Relaxed surfaces of Nb5S2 (I4/mmm)

Miller indices refer to the conventional cell with roughly a = 3.3 Å, c = 23.1 Å. A slab's termination, or an adsorbate's site, needn't be the most stable one. Unless it was free, the lattice is the bulk crystal's, which may come from another functional.

A (116) slab (45 Nb and 18 S atoms), relaxed in r2SCAN+D4:
63
Lattice="4.6915 0 0 0 13.0251 0 0 0 35.225" pbc="T T F"
S 0 6.259 7.387
Nb 2.346 6.632 8.216
Nb 0 8.093 9.086
S 2.346 4.429 9.306
Nb 0 5.247 9.855
Nb 2.346 9.271 10.018
Nb 0 10.6 10.768
Nb 2.346 6.672 10.884
S 0 3.146 11.232
Nb 2.346 12.07 11.75
S 0 12.884 11.678
Nb 2.346 3.933 11.787
Nb 0 8.001 11.852
Nb 2.346 9.421 12.7
Nb 0 5.347 12.794
S 2.346 1.826 13.189
Nb 0 11.004 13.617
Nb 0 2.623 13.721
Nb 2.346 6.684 13.721
S 2.346 11.7 14.132
Nb 0 8.086 14.602
Nb 2.346 4.057 14.75
S 0 0.564 15.195
Nb 2.346 9.592 15.527
Nb 0 5.416 15.64
Nb 2.346 1.357 15.716
S 0 10.323 16.038
Nb 2.346 6.773 16.537
Nb 0 2.797 16.721
S 2.346 12.339 17.231
Nb 0 8.24 17.51
Nb 2.346 4.154 17.612
Nb 0 0.067 17.715
S 2.346 8.993 17.994
Nb 0 5.51 18.504
Nb 2.346 1.534 18.688
S 0 11.009 19.187
Nb 2.346 6.95 19.509
Nb 0 2.892 19.585
Nb 2.346 11.74 19.697
S 0 7.743 20.03
Nb 2.346 4.25 20.475
Nb 0 0.221 20.623
S 2.346 9.633 21.093
Nb 2.346 1.623 21.504
Nb 0 5.684 21.504
Nb 0 10.328 21.608
S 2.346 6.481 22.036
Nb 0 2.961 22.431
Nb 2.346 11.912 22.525
Nb 0 0.307 23.373
Nb 2.346 4.374 23.438
S 0 8.448 23.547
Nb 2.346 9.262 23.475
S 0 5.161 23.993
Nb 2.346 1.635 24.341
Nb 0 10.732 24.457
Nb 2.346 12.061 25.207
Nb 0 3.06 25.37
S 2.346 3.878 25.919
Nb 0 0.214 26.139
Nb 2.346 1.675 27.009
S 0 2.048 27.838

A (215) slab (40 Nb and 16 S atoms), relaxed in r2SCAN+D4 with the first 22 atoms held:
56
Lattice="7.4179 0 0 -3.709 11.571 0 0 0 25.8385" pbc="T T F"
S 0.742 5.744 10.928
S 2.967 8.205 10.878
Nb -2.225 9.32 11.284
Nb 0 11.227 11.422
Nb 5.934 1.427 11.606
Nb 0.742 3.197 11.79
Nb 2.967 5.104 11.928
S 5.193 6.219 12.333
S 0 8.68 12.284
Nb 2.225 9.796 12.689
Nb 0.742 0.132 12.827
Nb 2.967 1.902 13.011
Nb 5.193 3.673 13.195
Nb 0 5.579 13.333
S 2.225 6.695 13.739
S 4.451 9.156 13.689
Nb -0.742 10.272 14.095
Nb 5.193 0.607 14.233
Nb 0 2.378 14.417
Nb 2.225 4.148 14.6
Nb 4.451 6.055 14.738
S 1.484 9.632 15.094
Nb 0.101 0.054 7.616
Nb 2.221 1.841 7.649
S 1.786 10.018 7.805
Nb 4.278 3.38 7.965
S -0.785 4.526 8.018
Nb -1.446 10.421 8.588
Nb 3.804 8.768 8.654
Nb 4.451 0.528 8.786
Nb 6.686 2.194 9.005
Nb 1.41 4.085 9.142
S -1.339 7.927 9.157
S 3.603 5.264 9.436
Nb 0.754 8.998 9.937
Nb 3.005 10.805 10.079
Nb 1.511 0.986 10.232
Nb 3.693 2.735 10.432
Nb 5.882 4.638 10.494
S -0.709 7.161 15.191
Nb 3.719 10.736 15.539
Nb 2.224 1.059 15.574
Nb 4.454 2.785 15.771
Nb -0.754 4.577 16.004
Nb 1.494 6.382 16.099
S -1.416 10.092 16.57
S 3.601 7.377 16.94
Nb 0.77 11.306 16.889
Nb 6.752 1.637 16.973
Nb 1.537 3.282 17.225
Nb 3.812 4.875 17.278
Nb -1.474 6.667 17.389
Nb 1.566 0.37 18.024
S 2.908 10.911 18.064
S 0.46 5.361 18.187
Nb 3.717 1.885 18.251
